Relaxed structures from a DFT study of N on O's site in amorphous In-Zn oxide (In:Zn = 5:1)

They can include metastable forms and reference structures, such as a clean host or a free molecule. Learned potentials proposed many of the starting structures, and made any amorphous part.

A periodic cell (In60NO101Zn12, charge +1), relaxed in r2SCAN:
174
Lattice="13.3101 0 0 0 13.3101 0 0 0 13.3101" pbc="T T T"
O 1.869 4.601 0.01
O 4.298 7.17 0.017
O 12.648 5.702 0.088
In 2.661 8.715 0.177
In 12.878 10.544 0.191
O 6.822 0.423 0.441
In 5.662 2.298 0.54
In 10.068 2.577 0.497
O 3 12.681 0.501
In 7.978 5.134 0.785
In 5.862 8.467 0.872
O 8.179 8.872 0.889
O 3.485 2.278 1.008
Zn 11.186 6.606 1.006
O 9.732 12.076 1.007
O 0.057 1.678 1.133
In 13.241 3.869 1.084
In 3.471 5.519 1.173
O 7.666 3.152 1.327
O 1.223 9.958 1.258
In 1.946 0.905 1.419
O 4.096 9.491 1.577
O 9.482 6.051 1.933
O 6.66 6.359 1.872
In 9.649 10.216 1.898
In 11.619 12.965 1.899
In 8.136 13.102 1.898
O 9.972 1.129 2.049
O 11.234 3.557 2.024
In 3.057 11.279 2.002
O 2.516 7.251 2.164
O 11.9 10.853 2.191
O 5.502 1.92 2.69
O 7.827 11.204 2.686
O 1.248 12.417 2.651
O 0.987 4.627 2.762
O 12.014 6.629 2.834
In 8.166 7.681 2.772
O 4.224 4.826 2.939
O 6.174 8.696 3.001
In 0.812 6.711 3.285
O 9.891 8.732 3.281
In 0.369 10.39 3.31
In 7.494 2.769 3.369
In 3.808 2.899 3.446
In 10.69 5.027 3.444
O 4.554 11.881 3.447
O 1.997 1.788 3.462
In 3.882 8.454 3.508
O 7.604 0.717 3.74
O 12.161 0.413 3.766
In 10.89 2.112 3.782
In 5.985 5.677 3.759
O 2.442 10.05 3.758
In 6.376 10.571 4.005
In 5.461 0.301 4.067
O 9.285 3.515 4.208
O 0.006 8.548 4.208
In 0.858 0.089 4.459
In 0.843 3.426 4.46
O 12.109 3.716 4.646
O 7.591 6.818 4.626
In 11.382 7.951 4.575
O 6.339 3.858 4.666
O 4.706 6.925 4.833
O 9.614 11.709 4.987
O 13.136 11.496 5.124
O 1.709 6.453 5.187
O 4.765 9.632 5.229
O 10.712 6 5.315
O 4.603 1.7 5.366
O 2.762 3.664 5.365
In 3.329 11.127 5.355
O 6.387 12.305 5.444
O 10.107 1.118 5.482
In 11.366 12.607 5.577
O 2.478 12.956 5.668
In 8.309 13.289 5.653
Zn 6.116 8.046 5.787
O 0.576 1.807 5.904
O 7.236 9.727 5.901
In 3.504 5.545 5.985
O 9.981 8.4 6.126
Zn 9.27 2.966 6.201
In 2.692 1.65 6.326
In 8.852 6.566 6.27
Zn 11.857 4.719 6.381
In 9.184 10.318 6.449
In 5.909 2.895 6.546
O 7.7 1.801 6.673
In 1.567 7.933 6.659
O 1.979 10.01 6.656
Zn 13.227 10.302 6.73
O 12.809 8.203 6.988
O 8.275 4.726 7.134
O 5.071 4.657 7.178
In 6.227 11.06 7.215
Zn 12.422 1.899 7.338
O 10.848 3.275 7.332
O 11.295 10.682 7.324
O 11.945 0.048 7.394
O 3.357 7.086 7.361
O 7.115 7.336 7.429
O 8.157 12.043 7.525
O 4.319 11.812 7.565
O 13.243 4.856 7.719
In 10.955 8.65 8.049
O 3.026 1.463 8.289
O 10.763 6.508 8.322
In 6.466 5.575 8.472
O 9.063 9.535 8.539
In 2.522 10.989 8.457
Zn 7.639 1.419 8.62
O 5.726 1.749 8.602
In 9.732 4.65 8.694
In 12.893 6.623 8.763
O 0.433 10.814 8.777
In 12.06 12.045 8.93
In 4.481 0.087 8.999
O 1.325 7.8 9.065
N 13.155 1.863 9.275
Zn 12.852 3.782 9.343
In 7.347 8.417 9.266
O 6.53 10.364 9.274
In 3.472 7.471 9.372
O 8.555 2.925 9.538
O 3.531 9.561 9.568
In 8.573 11.447 9.553
O 8.269 5.725 9.838
O 5.615 7.209 9.833
O 12.041 8.506 9.941
O 2.664 12.571 9.901
O 8.452 0.297 9.986
In 1.791 1.358 9.971
O 12.175 1.018 10.096
O 10.995 3.783 10.14
O 5.775 4.469 10.149
Zn 4.965 2.746 10.165
In 10.136 1.796 10.329
O 10.619 11.535 10.293
In 0.709 9.28 10.423
O 13.094 5.425 10.545
O 5.425 12.541 10.693
O 3.261 2.501 10.895
O 3.09 6.104 10.893
In 4.951 10.429 10.919
O 8.601 8.605 11.036
In 7.59 3.932 11.138
In 10.663 8.663 11.425
Zn 8.536 6.72 11.512
O 0.415 10.924 11.63
In 7.034 0.134 11.691
O 6.389 2.213 11.737
In 5.047 5.91 11.669
O 8.239 11.57 11.748
In 11.361 4.945 11.84
O 1.299 0.699 11.921
In 1.213 6.033 11.926
In 2.194 12.078 11.966
O 1.109 8.084 12.192
O 3.276 10.321 12.197
O 10.236 1.007 12.267
O 7.093 5.777 12.339
O 10.363 6.788 12.341
O 6.048 9.338 12.294
In 10.272 12.108 12.288
In 12.688 1.176 12.393
Zn 7.881 9.808 12.491
Zn 3.109 3.205 12.619
O 9.275 4.089 12.563
O 11.985 3.107 12.709
O 10.911 9.965 12.965
O 4.768 4.31 13.154
O 12.205 12.604 13.231

A periodic cell (In60NO101Zn12, charge +1), relaxed in HSE06:
174
Lattice="13.3101 0 0 0 13.3101 0 0 0 13.3101" pbc="T T T"
O 1.884 4.655 0.015
O 4.313 7.212 0.03
O 12.628 5.672 0.092
In 2.646 8.744 0.17
In 12.854 10.564 0.219
O 6.827 0.416 0.421
In 5.649 2.276 0.54
In 10.132 2.553 0.48
O 2.96 12.631 0.501
O 3.55 2.205 0.83
In 7.96 5.096 0.795
In 5.831 8.539 0.869
O 8.144 8.886 0.888
Zn 11.17 6.567 1.011
O 9.693 12.05 1.009
O 0.212 1.77 1.06
In 13.279 3.89 1.077
In 3.497 5.546 1.166
O 1.189 9.952 1.273
In 2.036 0.926 1.426
O 7.536 3.163 1.363
O 4.056 9.51 1.581
O 9.471 6.008 1.935
O 6.666 6.324 1.895
In 9.565 10.212 1.914
In 11.526 12.901 1.935
In 8.102 13.105 1.889
O 9.951 1.122 2.034
O 11.259 3.52 2.032
In 3.033 11.282 2.036
O 2.52 7.247 2.193
O 11.869 10.825 2.207
O 5.436 1.867 2.717
In 8.133 7.644 2.747
O 7.796 11.223 2.708
O 1.259 12.426 2.655
O 0.951 4.65 2.79
O 12.006 6.61 2.836
O 4.22 4.818 2.923
O 6.151 8.698 2.981
In 0.81 6.722 3.308
O 9.837 8.709 3.25
In 0.353 10.382 3.317
In 7.461 2.752 3.379
In 10.701 4.995 3.438
O 2.075 1.817 3.452
In 3.859 8.446 3.511
O 4.55 11.869 3.461
In 3.886 2.938 3.597
O 12.154 0.406 3.738
O 7.586 0.712 3.734
In 10.883 2.1 3.775
In 5.966 5.674 3.763
O 2.418 10.04 3.776
In 6.35 10.564 4.013
In 5.437 0.285 4.095
O 9.268 3.492 4.186
O 13.255 8.547 4.198
In 0.862 0.085 4.436
In 0.854 3.401 4.432
In 11.329 7.936 4.511
O 12.116 3.693 4.649
O 6.262 3.828 4.643
O 7.573 6.82 4.626
O 4.701 6.916 4.844
O 9.624 11.703 5.014
O 13.136 11.506 5.117
O 1.746 6.515 5.188
O 4.748 9.619 5.203
O 10.694 5.996 5.288
O 4.607 1.694 5.416
O 2.751 3.679 5.405
In 3.316 11.108 5.363
O 6.394 12.307 5.444
O 10.107 1.102 5.463
In 11.371 12.606 5.573
O 2.497 12.953 5.616
In 8.31 13.288 5.643
Zn 6.127 8.044 5.781
O 0.591 1.785 5.865
O 7.22 9.744 5.915
In 3.505 5.558 6.016
O 9.989 8.399 6.112
Zn 9.279 2.965 6.197
In 2.68 1.622 6.324
In 8.848 6.567 6.252
Zn 11.861 4.726 6.377
In 9.181 10.309 6.458
In 5.913 2.896 6.574
O 7.699 1.806 6.67
In 1.582 7.938 6.69
O 1.985 10.01 6.682
Zn 13.236 10.3 6.736
O 8.302 4.742 7.131
O 12.854 8.202 7.058
O 5.109 4.673 7.177
In 6.243 11.089 7.228
Zn 12.431 1.883 7.341
O 10.856 3.281 7.327
O 11.314 10.661 7.328
O 11.963 0.03 7.382
O 3.318 7.049 7.416
O 7.137 7.34 7.439
O 8.171 12.049 7.515
O 4.329 11.811 7.561
O 13.246 4.891 7.719
In 10.961 8.635 8.037
O 3.012 1.418 8.271
O 10.788 6.51 8.331
In 6.487 5.59 8.492
O 9.086 9.543 8.537
In 2.542 10.963 8.485
Zn 7.637 1.441 8.632
O 5.715 1.746 8.604
In 9.747 4.654 8.691
In 12.916 6.64 8.78
O 0.452 10.824 8.814
In 12.066 12.028 8.91
In 4.478 0.079 8.99
O 1.34 7.829 9.146
In 7.354 8.448 9.249
N 13.148 1.876 9.279
Zn 12.859 3.803 9.329
O 6.577 10.393 9.27
In 3.496 7.498 9.4
O 3.669 9.567 9.489
In 8.593 11.476 9.544
O 8.587 2.918 9.553
O 8.282 5.685 9.839
O 5.653 7.219 9.838
In 1.783 1.359 9.944
O 2.688 12.55 9.897
O 8.44 0.307 9.99
O 12.011 8.515 9.956
O 12.187 1.06 10.083
O 11.001 3.803 10.144
Zn 4.945 2.772 10.156
O 5.794 4.478 10.153
In 10.162 1.803 10.344
O 10.622 11.615 10.274
In 0.649 9.285 10.464
O 13.117 5.437 10.556
O 5.432 12.551 10.68
O 3.203 2.582 10.819
O 3.129 6.14 10.908
In 4.959 10.46 10.909
O 8.597 8.58 11.027
In 7.593 3.908 11.142
In 10.648 8.633 11.441
Zn 8.539 6.691 11.495
In 7.035 0.14 11.677
O 6.381 2.211 11.734
In 5.074 5.922 11.682
O 0.398 10.918 11.672
O 8.261 11.578 11.735
O 1.284 0.648 11.845
In 11.387 4.932 11.84
In 1.25 6.048 11.902
In 2.183 12.062 11.955
O 3.237 10.288 12.117
O 1.104 8.075 12.216
O 10.243 0.993 12.259
O 7.113 5.751 12.345
O 10.366 6.76 12.328
O 6.033 9.42 12.317
In 10.277 12.113 12.285
In 12.734 1.171 12.419
Zn 7.882 9.81 12.459
Zn 3.116 3.256 12.568
O 9.256 4.037 12.602
O 11.983 3.082 12.701
O 10.915 9.986 12.92
O 4.752 4.359 13.139
O 12.186 12.634 13.29

A periodic cell (In60NO101Zn12, net moment 1 μB), relaxed in r2SCAN:
174
Lattice="13.3101 0 0 0 13.3101 0 0 0 13.3101" pbc="T T T"
O 1.907 4.698 0.014
O 12.551 5.504 0.007
O 10.979 9.467 0.015
O 12.068 12.655 0.123
In 2.605 8.718 0.231
In 12.764 10.521 0.374
O 6.654 0.346 0.468
In 5.632 2.246 0.517
In 9.85 2.505 0.523
O 2.937 12.606 0.503
In 7.955 5.131 0.75
Zn 11.157 6.79 0.771
O 8.015 8.777 0.817
O 0.294 1.896 0.937
O 3.527 2.244 0.856
In 5.789 8.564 0.881
O 9.647 11.983 0.925
In 0.003 3.934 1.115
In 3.58 5.554 1.152
O 7.712 3.113 1.3
O 1.172 9.98 1.386
In 2.051 0.936 1.46
O 4.026 9.517 1.626
In 9.548 10.085 1.698
O 9.501 6.085 1.819
In 8.029 13.025 1.849
O 11.243 3.474 1.93
O 6.657 6.212 1.957
O 2.502 7.278 1.986
O 9.856 1.064 2.129
In 2.988 11.272 2.083
In 11.351 12.828 2.076
O 11.848 10.806 2.363
O 12.024 6.77 2.604
O 7.751 11.127 2.63
O 5.452 1.951 2.703
O 1.264 12.482 2.692
O 0.944 4.724 2.812
In 8.095 7.609 2.75
O 4.194 4.919 3.01
O 6.097 8.617 3.018
In 0.795 6.819 3.088
O 9.745 8.755 3.214
In 7.491 2.732 3.346
In 10.728 5.048 3.263
In 0.343 10.448 3.447
O 2.055 1.891 3.454
O 4.51 11.907 3.464
In 3.89 3.003 3.629
In 3.785 8.358 3.637
O 7.55 0.68 3.72
O 12.149 0.444 3.772
In 10.883 2.134 3.78
In 6.031 5.641 3.866
O 2.39 10.048 3.879
In 6.306 10.543 3.979
In 5.416 0.326 4.095
O 9.277 3.541 4.132
O 13.294 8.532 4.319
In 0.822 3.436 4.444
In 11.29 8.014 4.361
In 0.837 0.142 4.473
O 12.099 3.775 4.572
O 6.289 3.771 4.67
O 7.691 6.781 4.667
O 2.18 6.915 4.726
O 4.853 6.925 4.992
O 9.688 11.76 4.997
O 10.735 6.069 5.097
O 4.728 9.65 5.25
O 13.127 11.581 5.247
O 4.573 1.754 5.414
O 2.688 3.777 5.437
In 3.352 11.198 5.42
O 6.362 12.295 5.423
O 10.11 1.153 5.499
O 2.5 13.042 5.623
In 8.3 13.279 5.627
Zn 6.301 8.015 5.767
O 7.251 9.73 5.848
In 11.37 12.685 5.763
O 0.55 1.823 5.878
In 3.51 5.632 6.036
O 10.091 8.492 6.037
Zn 9.255 2.997 6.154
In 1.486 8.143 6.222
Zn 11.821 4.886 6.317
In 9 6.566 6.332
In 2.651 1.695 6.373
In 9.2 10.336 6.418
In 5.934 2.889 6.628
O 7.722 1.782 6.661
O 1.938 10.136 6.708
Zn 13.224 10.469 6.973
O 8.247 4.66 7.107
O 10.889 3.367 7.204
O 5.07 4.685 7.183
O 12.955 8.311 7.174
In 6.218 11.032 7.189
Zn 12.362 1.953 7.376
O 2.852 7.001 7.408
O 7.203 7.31 7.43
O 11.294 10.745 7.467
O 4.321 11.834 7.528
O 8.161 12 7.469
O 11.856 0.109 7.634
O 13.253 5.148 7.583
O 10.547 6.488 7.973
In 10.959 8.625 8.02
O 3.168 1.45 8.281
In 6.531 5.55 8.453
O 9.057 9.487 8.48
Zn 7.777 1.373 8.614
O 5.841 1.762 8.626
In 2.54 10.949 8.553
In 9.751 4.59 8.654
In 13.164 6.832 8.767
N 0.245 2.221 8.938
In 4.593 0.069 8.987
O 0.432 10.918 8.971
Zn 13.025 3.998 9.206
In 7.335 8.413 9.237
O 6.581 10.38 9.248
In 11.949 12.051 9.206
In 3.485 7.526 9.328
O 3.868 9.579 9.316
O 1.431 7.962 9.496
In 8.551 11.373 9.549
O 8.662 2.862 9.612
O 8.319 5.666 9.831
O 5.621 7.185 9.761
O 8.536 0.171 9.896
In 1.882 1.381 9.926
O 12.016 8.437 9.918
O 2.773 12.55 9.929
O 11.143 3.785 9.998
O 5.805 4.467 10.131
Zn 5.021 2.723 10.188
O 13.138 5.507 10.49
O 10.585 10.989 10.525
In 10.217 1.863 10.613
O 11.578 0.262 10.741
In 0.604 9.363 10.678
O 5.531 12.584 10.69
O 3.286 2.573 10.867
O 3.138 6.139 10.879
In 4.934 10.52 10.873
O 8.53 8.6 11.023
In 7.607 3.933 11.124
In 10.604 8.871 11.368
Zn 8.611 6.705 11.483
In 5.085 5.937 11.635
In 7.203 0.207 11.72
O 6.401 2.234 11.745
O 1.325 0.651 11.794
In 11.323 4.859 11.768
O 0.242 11.013 11.821
O 8.239 11.56 11.755
In 1.258 6.094 11.872
O 3.04 10.164 11.933
In 2.147 12.047 11.968
O 10.447 6.82 12.168
In 10.23 12.35 12.182
O 7.11 5.835 12.312
O 5.929 9.515 12.338
O 9.284 1 12.388
O 11.512 2.679 12.402
O 0.944 8.066 12.424
Zn 7.792 9.819 12.429
In 12.788 1.058 12.453
O 9.263 4.149 12.537
Zn 3.112 3.29 12.579
O 4.809 4.345 13.149
O 4.359 7.218 13.3

A periodic cell (In60NO101Zn12, net moment 1 μB), relaxed in HSE06:
174
Lattice="13.3101 0 0 0 13.3101 0 0 0 13.3101" pbc="T T T"
O 1.921 4.736 0.022
O 12.522 5.456 0.025
O 4.371 7.239 0.012
O 12.049 12.673 0.122
In 2.592 8.741 0.245
In 12.751 10.549 0.376
O 6.666 0.343 0.464
In 5.64 2.227 0.518
In 9.857 2.491 0.525
O 2.892 12.607 0.5
O 3.557 2.204 0.799
In 7.954 5.107 0.76
Zn 11.142 6.705 0.796
O 7.992 8.788 0.815
O 0.347 1.926 0.877
In 5.769 8.624 0.878
O 9.635 11.99 0.939
In 0.021 3.937 1.133
In 3.596 5.58 1.157
O 7.706 3.102 1.31
O 1.15 9.99 1.381
In 2.068 0.953 1.463
O 4.004 9.541 1.631
In 9.507 10.09 1.678
O 9.498 6.045 1.835
O 11.253 3.448 1.945
In 8.022 13.026 1.852
O 6.684 6.174 1.988
O 2.509 7.291 2.025
O 9.854 1.062 2.129
In 2.975 11.292 2.087
In 11.333 12.825 2.073
O 11.858 10.824 2.356
O 12.029 6.73 2.623
O 7.736 11.137 2.638
O 5.441 1.944 2.71
In 8.079 7.6 2.739
O 1.277 12.508 2.695
O 0.931 4.73 2.83
O 4.202 4.908 2.997
O 6.093 8.625 2.996
In 0.797 6.821 3.117
O 9.747 8.731 3.154
In 7.492 2.726 3.346
In 10.736 5.018 3.277
O 2.078 1.918 3.437
In 0.332 10.441 3.444
O 4.513 11.917 3.457
In 3.907 3.012 3.648
In 3.769 8.372 3.632
O 7.545 0.683 3.718
O 12.147 0.438 3.758
In 10.887 2.119 3.785
In 6.026 5.639 3.874
O 2.372 10.063 3.871
In 6.291 10.546 3.976
In 5.416 0.326 4.095
O 9.283 3.515 4.131
In 11.266 7.998 4.331
O 13.257 8.534 4.294
In 0.839 3.431 4.444
In 0.832 0.133 4.472
O 12.114 3.756 4.582
O 6.299 3.77 4.661
O 7.68 6.798 4.67
O 2.154 6.924 4.767
O 4.838 6.921 4.978
O 9.681 11.753 5.027
O 10.719 6.062 5.09
O 4.707 9.65 5.206
O 13.127 11.586 5.239
O 4.582 1.758 5.414
O 2.697 3.785 5.446
In 3.34 11.19 5.408
O 6.365 12.303 5.416
O 10.114 1.133 5.496
O 2.511 13.037 5.595
In 8.3 13.28 5.624
Zn 6.301 8.009 5.759
In 11.367 12.667 5.763
O 0.58 1.811 5.857
O 7.223 9.744 5.858
In 3.52 5.635 6.049
O 10.087 8.496 6.014
Zn 9.261 2.989 6.158
Zn 11.813 4.885 6.321
In 8.993 6.565 6.33
In 1.503 8.133 6.276
In 2.664 1.676 6.36
In 9.182 10.324 6.422
In 5.942 2.891 6.621
O 7.719 1.78 6.663
O 1.95 10.132 6.719
Zn 13.23 10.471 6.977
O 8.256 4.667 7.117
O 10.89 3.365 7.215
O 5.099 4.689 7.176
O 12.973 8.309 7.195
In 6.231 11.063 7.192
Zn 12.369 1.931 7.376
O 2.887 7.002 7.426
O 7.204 7.306 7.435
O 11.302 10.729 7.467
O 4.332 11.828 7.534
O 8.164 12 7.465
O 11.878 0.082 7.62
O 13.232 5.184 7.6
O 10.513 6.502 7.965
In 10.959 8.622 7.998
O 3.153 1.414 8.265
In 6.542 5.554 8.466
O 9.06 9.489 8.467
Zn 7.761 1.386 8.629
O 5.82 1.761 8.621
In 2.545 10.952 8.558
In 9.752 4.589 8.654
In 13.162 6.843 8.797
N 0.259 2.239 8.931
In 4.589 0.065 8.987
O 0.439 10.921 8.981
Zn 13.012 4.018 9.204
In 7.334 8.428 9.219
O 6.587 10.384 9.238
In 11.945 12.042 9.201
In 3.504 7.538 9.342
O 3.853 9.587 9.345
O 1.438 7.953 9.514
In 8.546 11.378 9.546
O 8.681 2.85 9.631
O 8.327 5.636 9.84
O 5.641 7.192 9.761
O 8.492 0.157 9.901
In 1.888 1.397 9.915
O 12.008 8.44 9.915
O 2.787 12.539 9.927
O 11.138 3.807 10.01
O 5.824 4.476 10.141
Zn 5.021 2.74 10.192
O 13.16 5.514 10.513
O 10.571 11.002 10.502
In 10.222 1.867 10.64
O 11.558 0.258 10.729
In 0.601 9.354 10.681
O 5.527 12.586 10.686
O 3.272 2.598 10.852
O 3.18 6.154 10.878
In 4.919 10.543 10.882
O 8.536 8.582 11.001
In 7.615 3.922 11.13
In 10.598 8.875 11.358
Zn 8.623 6.691 11.477
In 7.203 0.2 11.718
O 1.281 0.619 11.728
In 5.109 5.942 11.653
O 6.408 2.234 11.754
In 11.326 4.855 11.774
In 1.311 6.097 11.848
O 0.252 10.987 11.831
O 8.245 11.555 11.754
O 3.05 10.187 11.959
In 2.138 12.048 11.96
O 10.459 6.824 12.177
In 10.221 12.337 12.182
O 7.128 5.818 12.324
O 5.918 9.547 12.338
O 9.286 0.988 12.39
In 12.784 1.052 12.445
O 11.498 2.654 12.391
O 0.984 8.049 12.414
Zn 7.785 9.802 12.395
Zn 3.126 3.312 12.579
O 9.264 4.132 12.551
O 4.805 4.369 13.153
O 10.94 9.583 13.265

A periodic cell (In60NO101Zn12, charge -1), relaxed in r2SCAN:
174
Lattice="13.3101 0 0 0 13.3101 0 0 0 13.3101" pbc="T T T"
O 4.388 7.221 0.028
O 1.954 4.726 0.064
O 12.072 12.673 0.165
In 2.544 8.667 0.282
In 12.728 10.518 0.412
O 6.675 0.342 0.486
In 5.666 2.23 0.543
In 9.896 2.478 0.507
O 2.861 12.541 0.457
O 3.596 2.086 0.646
Zn 11.172 6.694 0.718
O 0.422 1.912 0.79
In 7.942 5.083 0.762
O 7.936 8.772 0.779
In 5.736 8.667 0.86
O 9.625 12.002 0.957
In 0.037 3.913 1.094
In 3.634 5.564 1.223
O 7.698 3.074 1.31
O 1.117 9.943 1.429
In 2.121 0.936 1.459
O 3.975 9.545 1.631
In 9.456 10.08 1.65
O 9.492 6.073 1.785
O 11.277 3.452 1.907
In 8.016 13.046 1.897
O 6.655 6.101 2.033
O 2.516 7.278 2.028
O 9.834 1.081 2.149
In 2.941 11.275 2.101
In 11.304 12.803 2.109
O 11.82 10.779 2.389
O 12.01 6.777 2.546
O 7.69 11.126 2.612
In 8.03 7.58 2.731
O 1.254 12.51 2.665
O 5.378 1.961 2.755
O 0.924 4.75 2.793
O 6.051 8.611 2.999
O 4.151 4.902 3.107
In 0.774 6.833 3.089
In 10.713 5.043 3.23
O 9.67 8.752 3.168
O 2.063 1.943 3.377
In 7.446 2.74 3.365
In 0.308 10.442 3.484
O 4.445 11.964 3.492
In 3.762 8.377 3.681
O 12.122 0.432 3.758
O 7.51 0.696 3.751
In 10.879 2.139 3.802
In 3.881 3.001 3.839
In 6.008 5.617 3.948
O 2.359 10.082 3.9
In 6.26 10.558 3.976
O 9.25 3.548 4.112
In 5.357 0.365 4.193
In 11.236 8.036 4.293
O 13.252 8.508 4.318
In 0.856 0.163 4.439
In 0.796 3.449 4.398
O 12.066 3.836 4.522
O 6.239 3.731 4.732
O 7.667 6.795 4.686
O 2.169 6.931 4.731
O 10.682 6.109 5.046
O 4.833 6.936 5.045
O 9.704 11.803 5.008
O 4.7 9.694 5.234
O 13.12 11.594 5.255
In 3.311 11.274 5.444
O 6.359 12.294 5.423
O 10.102 1.182 5.528
O 4.446 1.736 5.547
O 2.587 3.78 5.529
In 8.295 13.303 5.642
O 0.375 1.811 5.683
O 2.414 13.115 5.732
Zn 6.297 8.018 5.783
O 7.253 9.727 5.821
In 11.389 12.729 5.811
O 10.107 8.533 6.016
In 3.475 5.623 6.068
Zn 9.214 3.038 6.151
In 1.446 8.11 6.245
Zn 11.81 4.954 6.255
In 8.999 6.605 6.344
In 9.198 10.363 6.405
In 2.277 1.787 6.724
O 7.696 1.801 6.674
In 5.844 2.832 6.698
O 1.945 10.107 6.692
Zn 13.255 10.505 6.994
O 10.889 3.428 7.143
O 8.264 4.692 7.122
O 5.056 4.686 7.217
O 12.965 8.409 7.218
In 6.221 11.003 7.174
Zn 12.365 2.02 7.374
O 2.815 6.978 7.438
O 7.195 7.317 7.446
O 13.244 5.36 7.451
O 11.311 10.803 7.474
O 4.332 11.781 7.504
O 8.151 12.01 7.46
O 11.874 0.173 7.688
O 10.519 6.54 7.973
In 10.965 8.674 8.015
N 0.713 2.485 8.334
O 3.14 1.094 8.427
In 6.567 5.529 8.466
O 9.053 9.501 8.463
In 2.604 10.827 8.54
Zn 7.792 1.391 8.625
In 9.81 4.595 8.645
O 5.843 1.756 8.661
In 13.149 6.898 8.804
Zn 13.2 4.046 8.991
O 0.513 10.954 8.998
In 4.686 13.279 9.045
In 7.317 8.429 9.243
O 6.59 10.393 9.236
In 12.005 12.048 9.222
In 3.511 7.446 9.35
O 3.965 9.45 9.252
In 8.556 11.399 9.541
O 8.713 2.871 9.605
O 1.461 7.929 9.57
O 5.666 7.137 9.799
O 8.634 0.199 9.869
In 1.804 1.712 9.884
O 11.263 3.709 9.905
O 8.377 5.639 9.851
O 12.043 8.464 9.916
O 3.21 12.056 10.135
Zn 5.064 2.694 10.24
O 5.847 4.45 10.154
O 13.201 5.448 10.428
O 10.59 10.984 10.487
In 10.257 1.812 10.569
O 5.757 12.591 10.671
O 11.61 0.219 10.757
O 3.286 2.753 10.836
In 0.731 9.344 10.791
In 4.824 10.583 10.823
O 3.171 6.103 10.927
O 8.522 8.587 11.023
In 7.659 3.926 11.124
In 10.61 8.89 11.336
O 1.279 0.545 11.494
Zn 8.655 6.694 11.49
In 11.376 4.792 11.684
In 5.124 5.92 11.673
In 7.295 0.228 11.754
O 6.448 2.243 11.762
O 0.157 11.004 11.84
O 8.293 11.558 11.758
In 1.267 6.056 11.868
O 2.834 9.973 11.893
In 2.097 11.98 11.938
O 10.508 6.807 12.127
In 10.276 12.297 12.199
O 7.151 5.835 12.33
O 5.844 9.664 12.338
O 9.327 0.975 12.383
In 12.84 1.01 12.41
O 11.545 2.636 12.36
Zn 7.731 9.828 12.362
O 9.303 4.129 12.544
O 0.858 7.98 12.508
Zn 3.156 3.355 12.594
O 4.856 4.358 13.224
O 12.573 5.436 13.253
O 10.886 9.603 13.264
